Relaxed structures: F-43m YPtSb(100) on Fm-3m Xe(100)

4 cells of YPtSb(100) on 5 of Xe(100), with [01-1] along [01-3]; the film is strained by +4.2% and +4.2% in the plane and −3.1% along its normal. The learned potential PET-MAD placed the film on the substrate, for up to three pairs of terminations. DFT then relaxed up to 6 Å on each side of the interface, with the rest of the substrate held and the rest of the film rigid, and the same atoms of each slab alone.

The interface (28 Pt, 28 Sb, 30 Xe and 28 Y atoms), relaxed in r2SCAN+rVV10:
114
Lattice="4.3282 8.6563 0 -8.6563 4.3282 0 0 0 53.76" pbc="T T F"
Xe -2.187 2.17 7.095
Xe -6.515 6.498 7.095
Xe -2.187 6.498 7.095
Xe 2.141 6.498 7.095
Xe -2.187 10.826 7.095
Xe -4.339 4.323 10.253
Xe -0.011 4.323 10.253
Xe -4.339 8.651 10.253
Xe -0.011 8.651 10.253
Xe 4.317 8.651 10.253
Xe -2.164 2.164 13.373
Xe -6.492 6.492 13.373
Xe -2.164 6.492 13.373
Xe 2.164 6.492 13.373
Xe -2.164 10.82 13.373
Xe 0 0 16.433
Xe -4.328 4.328 16.433
Xe 0 4.328 16.433
Xe -4.328 8.656 16.433
Xe 0 8.656 16.433
Xe -2.261 6.507 19.485
Xe 2.24 6.515 19.479
Xe -2.173 2.192 19.553
Xe -6.492 6.474 19.617
Xe -2.198 10.902 19.644
Xe 0.025 4.487 22.383
Xe -0.027 8.578 22.359
Xe -4.316 8.642 22.809
Xe -4.369 3.997 23.145
Xe -0.116 0.416 23.153
Pt 0.909 3.277 25.748
Pt -1.26 9.767 25.755
Y -4.436 3.415 26.65
Sb -1.327 4.396 26.578
Sb -5.513 6.493 26.578
Sb 0.977 8.645 26.575
Sb -3.496 10.877 26.58
Y -0.243 0.974 26.652
Y 2.048 5.557 26.684
Y -2.4 7.482 26.682
Pt -2.341 2.192 28.25
Pt -6.668 4.357 28.243
Pt -0.177 6.52 28.264
Pt -4.504 8.684 28.257
Sb -0.178 1.107 29.805
Sb -4.503 3.277 29.804
Y -1.252 4.35 29.799
Sb 1.99 5.442 29.817
Y -5.596 6.521 29.798
Sb -2.343 7.598 29.817
Y 0.899 8.691 29.798
Y -3.412 10.848 29.799
Pt 0.907 3.275 31.393
Pt -3.422 5.439 31.393
Pt 3.071 7.603 31.393
Pt -1.258 9.767 31.393
Y -0.178 1.11 32.983
Y -4.506 3.274 32.983
Sb -1.261 4.356 32.984
Y 1.986 5.438 32.983
Sb -5.589 6.52 32.984
Y -2.342 7.602 32.983
Sb 0.903 8.684 32.984
Sb -3.425 10.848 32.984
Pt -2.34 2.193 34.575
Pt -6.668 4.357 34.575
Pt -0.175 6.521 34.575
Pt -4.504 8.685 34.575
Sb -0.179 1.11 36.166
Sb -4.507 3.274 36.166
Y -1.26 4.356 36.165
Sb 1.985 5.438 36.166
Y -5.588 6.52 36.165
Sb -2.343 7.602 36.166
Y 0.904 8.684 36.165
Y -3.424 10.848 36.165
Pt 0.907 3.275 37.757
Pt -3.422 5.439 37.757
Pt 3.071 7.603 37.757
Pt -1.258 9.767 37.757
Y -0.178 1.11 39.347
Y -4.506 3.274 39.347
Sb -1.261 4.356 39.348
Y 1.986 5.438 39.347
Sb -5.589 6.52 39.348
Y -2.342 7.602 39.347
Sb 0.903 8.684 39.348
Sb -3.425 10.848 39.348
Pt -2.34 2.193 40.939
Pt -6.668 4.357 40.939
Pt -0.175 6.521 40.939
Pt -4.504 8.685 40.939
Sb -0.178 1.109 42.508
Sb -4.508 3.274 42.508
Y -1.26 4.357 42.514
Sb 1.984 5.438 42.508
Y -5.589 6.52 42.514
Sb -2.342 7.601 42.508
Y 0.903 8.684 42.514
Y -3.424 10.85 42.514
Pt 0.903 3.274 44.112
Pt -3.427 5.437 44.11
Pt 3.066 7.601 44.11
Pt -1.262 9.766 44.112
Y -0.072 1.055 45.643
Y -4.626 3.333 45.644
Y 1.866 5.497 45.644
Y -2.236 7.547 45.643
Sb -1.242 4.405 45.728
Sb -5.619 6.468 45.727
Sb 0.873 8.632 45.727
Sb -3.406 10.897 45.728
Pt -2.352 2.189 46.646
Pt -4.516 8.681 46.646

The strained slab of F-43m YPtSb(100) alone (28 Pt, 28 Sb and 28 Y atoms), relaxed in r2SCAN+rVV10:
84
Lattice="4.3282 8.6563 0 -8.6563 4.3282 0 0 0 34.56" pbc="T T F"
Pt 0.897 3.269 6.885
Pt -1.268 9.761 6.885
Sb -1.341 4.388 7.674
Sb -5.522 6.478 7.674
Sb 0.97 8.642 7.674
Sb -3.505 10.88 7.674
Y -0.248 0.978 7.782
Y -4.45 3.396 7.782
Y 2.043 5.56 7.782
Y -2.412 7.47 7.782
Pt -2.349 2.187 9.372
Pt -6.678 4.351 9.372
Pt -0.185 6.515 9.372
Pt -4.513 8.679 9.372
Sb -0.187 1.101 10.923
Sb -4.512 3.273 10.923
Y -1.259 4.346 10.906
Sb 1.981 5.437 10.923
Y -5.604 6.519 10.906
Sb -2.351 7.593 10.923
Y 0.888 8.683 10.906
Y -3.423 10.839 10.906
Pt 0.897 3.269 12.503
Pt -3.431 5.433 12.503
Pt 3.062 7.597 12.503
Pt -1.267 9.761 12.503
Y -0.187 1.104 14.093
Y -4.515 3.268 14.093
Sb -1.27 4.35 14.094
Y 1.977 5.432 14.093
Sb -5.598 6.514 14.094
Y -2.351 7.596 14.093
Sb 0.894 8.678 14.094
Sb -3.434 10.842 14.094
Pt -2.349 2.187 15.685
Pt -6.677 4.351 15.685
Pt -0.185 6.515 15.685
Pt -4.513 8.679 15.685
Sb -0.188 1.104 17.276
Sb -4.516 3.268 17.276
Y -1.269 4.35 17.275
Sb 1.976 5.432 17.276
Y -5.597 6.514 17.275
Sb -2.352 7.596 17.276
Y 0.895 8.679 17.275
Y -3.433 10.843 17.275
Pt 0.897 3.269 18.867
Pt -3.431 5.433 18.867
Pt 3.062 7.597 18.867
Pt -1.267 9.761 18.867
Y -0.187 1.104 20.457
Y -4.515 3.268 20.457
Sb -1.27 4.35 20.458
Y 1.977 5.432 20.457
Sb -5.598 6.514 20.458
Y -2.351 7.596 20.457
Sb 0.894 8.678 20.458
Sb -3.434 10.842 20.458
Pt -2.349 2.187 22.049
Pt -6.677 4.351 22.049
Pt -0.185 6.515 22.049
Pt -4.513 8.679 22.049
Sb -0.187 1.103 23.618
Sb -4.517 3.268 23.618
Y -1.269 4.351 23.624
Sb 1.975 5.432 23.618
Y -5.598 6.514 23.625
Sb -2.351 7.595 23.618
Y 0.894 8.678 23.625
Y -3.433 10.844 23.624
Pt 0.893 3.268 25.222
Pt -3.436 5.431 25.221
Pt 3.057 7.595 25.221
Pt -1.271 9.76 25.222
Y -0.081 1.049 26.754
Y -4.635 3.327 26.755
Sb -1.251 4.399 26.839
Y 1.857 5.491 26.755
Sb -5.628 6.462 26.838
Y -2.245 7.541 26.754
Sb 0.864 8.626 26.838
Sb -3.415 10.891 26.839
Pt -2.361 2.183 27.757
Pt -4.526 8.675 27.757
